Relaxed surfaces of Sr2SnO4 (Pbam)

Miller indices refer to the conventional cell with roughly a = 6.0 Å, b = 10.0 Å, c = 3.4 Å. A slab's termination, or an adsorbate's site, needn't be the most stable one. Unless it was free, the lattice is the bulk crystal's, which may come from another functional.

A (111) slab (24 O, 6 Sn and 12 Sr atoms), relaxed in RPBE:
42
Lattice="7.0925 0 0 1.6793 10.7448 0 0 0 23.1166" pbc="T T F"
O 7.34 2.223 7.733
Sr 1.373 7.515 7.989
Sr 4.925 1.809 8.175
O 3.153 3.435 8.31
O 6.098 7.137 8.424
O 7.479 9.636 8.358
O 3.141 0.134 8.773
Sn 1.174 3.566 8.875
Sr 4.281 5.504 8.992
Sn 5.564 9.03 8.964
Sr 0.685 0.164 9.141
O 3.491 8.256 9.308
O 1.643 5.529 9.39
O 6.22 4.046 9.791
O 5.721 1.179 10.527
O 1.383 2.553 10.71
Sr 6.844 6.364 10.935
O 5.754 8.875 11.045
Sr 3.294 1.016 11.201
O 4.384 6.254 11.453
Sn 6.44 2.834 11.558
Sn 3.734 8.207 11.558
O 3.083 10.159 11.663
Sr 2.495 4.653 11.915
O 1.714 7.538 12.072
Sr 7.716 10.049 12.182
O 4.406 3.115 12.406
O 7.16 4.49 12.59
O 6.661 1.623 13.325
O 4.145 0.139 13.726
O 3.977 8.157 13.808
Sr 5.103 5.505 13.976
Sr 1.507 0.165 14.124
Sn 4.614 2.102 14.241
Sn 1.904 7.383 14.153
O 2.647 5.535 14.343
O 8.462 9.276 14.693
O 2.636 2.233 14.807
O 7.082 6.778 14.758
Sr 0.863 3.859 14.941
Sr 6.094 8.898 15.127
O 5.541 3.445 15.384

A (111) slab with H added as an adsorbate (1 H, 24 O, 6 Sn and 12 Sr atoms), relaxed in RPBE with the first 24 atoms held:
43
Lattice="7.0925 0 0 1.6793 10.7448 0 0 0 23.1166" pbc="T T F"
O 7.34 2.223 6.483
Sr 1.373 7.515 6.739
Sr 4.925 1.809 6.925
O 3.153 3.435 7.06
O 7.479 9.636 7.108
O 6.098 7.137 7.174
O 3.141 0.134 7.523
Sn 1.174 3.566 7.625
Sr 4.281 5.504 7.742
Sn 5.564 9.03 7.714
Sr 0.685 0.164 7.891
O 1.643 5.529 8.14
O 3.491 8.256 8.058
O 6.22 4.046 8.541
O 5.721 1.179 9.277
O 1.383 2.553 9.46
Sr 6.844 6.364 9.685
O 5.754 8.875 9.795
Sr 3.294 1.016 9.951
O 4.384 6.254 10.203
Sn 6.44 2.834 10.308
Sn 3.734 8.207 10.308
O 3.083 10.159 10.413
Sr 2.495 4.653 10.665
O 1.717 7.517 10.812
Sr 7.717 10.022 10.904
O 4.423 3.103 11.264
O 7.158 4.498 11.354
O 6.705 1.689 12.145
O 4.055 0.061 12.3
O 3.97 8.125 12.564
Sr 5.103 5.594 12.657
Sr 1.51 0.15 12.892
Sn 1.899 7.386 12.897
Sn 4.624 1.949 13.049
O 2.653 5.525 13.096
O 8.452 9.294 13.39
O 7.082 6.801 13.506
O 2.663 2.21 13.702
Sr 0.924 3.878 13.682
Sr 6.107 8.95 13.874
O 5.577 3.688 14.352
H 5.016 3.654 15.142

A (111) slab with H added as an adsorbate (1 H, 24 O, 6 Sn and 12 Sr atoms), relaxed in RPBE with the first 24 atoms held:
43
Lattice="7.0925 0 0 1.6793 10.7448 0 0 0 23.1166" pbc="T T F"
O 7.34 2.223 6.483
Sr 1.373 7.515 6.739
Sr 4.925 1.809 6.925
O 3.153 3.435 7.06
O 7.479 9.636 7.108
O 6.098 7.137 7.174
O 3.141 0.134 7.523
Sn 1.174 3.566 7.625
Sr 4.281 5.504 7.742
Sn 5.564 9.03 7.714
Sr 0.685 0.164 7.891
O 1.643 5.529 8.14
O 3.491 8.256 8.058
O 6.22 4.046 8.541
O 5.721 1.179 9.277
O 1.383 2.553 9.46
Sr 6.844 6.364 9.685
O 5.754 8.875 9.795
Sr 3.294 1.016 9.951
O 4.384 6.254 10.203
Sn 6.44 2.834 10.308
Sn 3.734 8.207 10.308
O 3.083 10.159 10.413
Sr 2.495 4.653 10.665
Sr 7.71 10.012 10.935
O 1.753 7.517 10.951
O 4.396 3.1 11.189
O 7.126 4.512 11.376
O 6.688 1.625 12.072
O 4.131 0.121 12.441
O 4.126 8.172 12.551
Sr 5.053 5.396 12.813
Sr 1.492 0.158 12.867
Sn 4.606 2.049 13.002
Sn 2.188 7.437 13.044
O 2.597 5.43 13.072
O 8.362 9.273 13.4
O 2.639 2.153 13.621
Sr 0.854 3.733 13.694
Sr 6.081 8.975 13.98
O 5.537 3.356 14.169
O 6.643 6.595 14.311
H 6.928 6.392 15.215

A (101) slab (24 O, 6 Sn and 12 Sr atoms), relaxed in RPBE:
42
Lattice="7.0925 0 0 0 10.3131 0 0 0 24.6512" pbc="T T F"
O 4.643 1.679 8.114
Sr 1.379 8.67 8.399
O 0.442 0.47 8.503
Sr 2.246 2.073 8.601
Sn 5.518 0.05 8.848
O 6.057 8.378 8.787
O 3.101 4.753 9.536
O 3.476 9.588 9.464
O 0.43 3.441 9.612
Sr 4.257 7.02 9.855
Sr 5.08 3.347 9.999
O 1.684 7.12 10.323
Sn 1.219 5.124 10.352
O 5.69 0.434 10.905
O 3.01 1.849 11.036
O 6.255 5.725 11.01
Sr 6.827 8.333 11.498
Sn 3.686 10.259 11.539
Sr 0.553 1.81 11.624
O 4.367 8.355 12.054
O 1.636 9.803 12.281
O 1.446 4.647 12.37
O 5.807 3.199 12.597
Sr 2.529 6.966 13.027
Sn 6.489 5.102 13.112
Sr 3.348 3.177 13.153
O 3.92 0.568 13.642
O 0.072 7.006 13.616
O 4.485 5.59 13.746
O 1.398 1.964 14.328
Sn 1.863 10.281 14.299
Sr 5.094 8.504 14.652
Sr 5.918 1.863 14.797
O 2.651 8.598 15.04
O 7.073 9.91 15.115
O 6.699 4.432 15.187
Sn 4.656 5.206 15.803
O 4.118 3.221 15.864
Sr 0.836 7.23 16.05
O 2.64 5.627 16.148
Sr 1.703 3.513 16.253
O 5.531 6.835 16.538

A (101) slab with H added as an adsorbate (1 H, 24 O, 6 Sn and 12 Sr atoms), relaxed in RPBE with the first 27 atoms held:
43
Lattice="7.0925 0 0 0 10.3131 0 0 0 24.6512" pbc="T T F"
O 4.643 1.679 6.864
Sr 1.379 8.67 7.149
O 0.442 0.47 7.253
Sr 2.246 2.073 7.351
O 6.057 8.378 7.537
Sn 5.518 0.05 7.598
O 3.476 9.588 8.214
O 3.101 4.753 8.286
O 0.43 3.441 8.362
Sr 4.257 7.02 8.605
Sr 5.08 3.347 8.749
Sn 1.219 5.124 9.102
O 1.684 7.12 9.073
O 5.69 0.434 9.655
O 3.01 1.849 9.786
O 6.255 5.725 9.76
Sr 6.827 8.333 10.248
Sn 3.686 10.259 10.289
Sr 0.553 1.81 10.374
O 4.367 8.355 10.804
O 1.636 9.803 11.031
O 1.446 4.647 11.12
O 5.807 3.199 11.347
Sr 2.529 6.966 11.777
Sr 3.348 3.177 11.903
Sn 6.489 5.102 11.862
O 0.072 7.006 12.366
O 3.934 0.531 12.38
O 4.502 5.627 12.619
O 1.365 1.949 13.039
Sn 1.87 10.279 13.046
Sr 5.105 8.523 13.304
Sr 5.913 1.817 13.527
O 2.671 8.584 13.792
O 7.086 9.877 13.845
O 6.738 4.491 13.974
O 4.005 3.079 14.432
Sn 4.656 5.051 14.662
Sr 0.901 7.237 14.798
Sr 1.694 3.464 15.035
O 2.666 5.61 15.105
O 5.566 7.116 15.45
H 4.943 7.302 16.17

A (101) slab with H added as an adsorbate (1 H, 24 O, 6 Sn and 12 Sr atoms), relaxed in RPBE with the first 27 atoms held:
43
Lattice="7.0925 0 0 0 10.3131 0 0 0 24.6512" pbc="T T F"
O 4.643 1.679 6.864
Sr 1.379 8.67 7.149
O 0.442 0.47 7.253
Sr 2.246 2.073 7.351
O 6.057 8.378 7.537
Sn 5.518 0.05 7.598
O 3.476 9.588 8.214
O 3.101 4.753 8.286
O 0.43 3.441 8.362
Sr 4.257 7.02 8.605
Sr 5.08 3.347 8.749
Sn 1.219 5.124 9.102
O 1.684 7.12 9.073
O 5.69 0.434 9.655
O 3.01 1.849 9.786
O 6.255 5.725 9.76
Sr 6.827 8.333 10.248
Sn 3.686 10.259 10.289
Sr 0.553 1.81 10.374
O 4.367 8.355 10.804
O 1.636 9.803 11.031
O 1.446 4.647 11.12
O 5.807 3.199 11.347
Sr 2.529 6.966 11.777
Sr 3.348 3.177 11.903
Sn 6.489 5.102 11.862
O 0.072 7.006 12.366
O 4.02 0.543 12.381
O 4.482 5.599 12.552
O 1.318 1.94 12.988
Sn 2.085 0 13.083
Sr 5.912 1.873 13.549
Sr 5.043 8.359 13.49
O 2.591 8.457 13.773
O 6.722 4.42 13.963
O 4.1 3.149 14.53
O 6.735 9.908 14.451
Sn 4.651 5.129 14.597
Sr 0.834 7.001 14.836
Sr 1.723 3.367 15.04
O 2.657 5.49 15.059
O 5.527 6.755 15.338
H 7.053 10.015 15.363

A (101) slab with H added as an adsorbate (1 H, 24 O, 6 Sn and 12 Sr atoms, net moment 1 μB), relaxed in RPBE with the first 27 atoms held:
43
Lattice="7.0925 0 0 0 10.3131 0 0 0 24.6512" pbc="T T F"
O 4.643 1.679 6.864
Sr 1.379 8.67 7.149
O 0.442 0.47 7.253
Sr 2.246 2.073 7.351
O 6.057 8.378 7.537
Sn 5.518 0.05 7.598
O 3.476 9.588 8.214
O 3.101 4.753 8.286
O 0.43 3.441 8.362
Sr 4.257 7.02 8.605
Sr 5.08 3.347 8.749
Sn 1.219 5.124 9.102
O 1.684 7.12 9.073
O 5.69 0.434 9.655
O 3.01 1.849 9.786
O 6.255 5.725 9.76
Sr 6.827 8.333 10.248
Sn 3.686 10.259 10.289
Sr 0.553 1.81 10.374
O 4.367 8.355 10.804
O 1.636 9.803 11.031
O 1.446 4.647 11.12
O 5.807 3.199 11.347
Sr 2.529 6.966 11.777
Sr 3.348 3.177 11.903
Sn 6.489 5.102 11.862
O 0.072 7.006 12.366
O 4.032 0.542 12.37
O 4.481 5.594 12.553
O 1.302 1.958 12.941
Sn 2.107 0.011 13.103
Sr 5.905 1.855 13.543
Sr 5.035 8.351 13.508
O 2.582 8.427 13.757
O 6.717 4.419 13.967
O 4.095 3.141 14.521
Sn 4.644 5.117 14.593
O 6.601 9.924 14.552
Sr 0.832 6.987 14.832
Sr 1.712 3.345 15.008
O 2.649 5.469 15.058
O 5.519 6.731 15.351
H 7.061 10.022 15.399
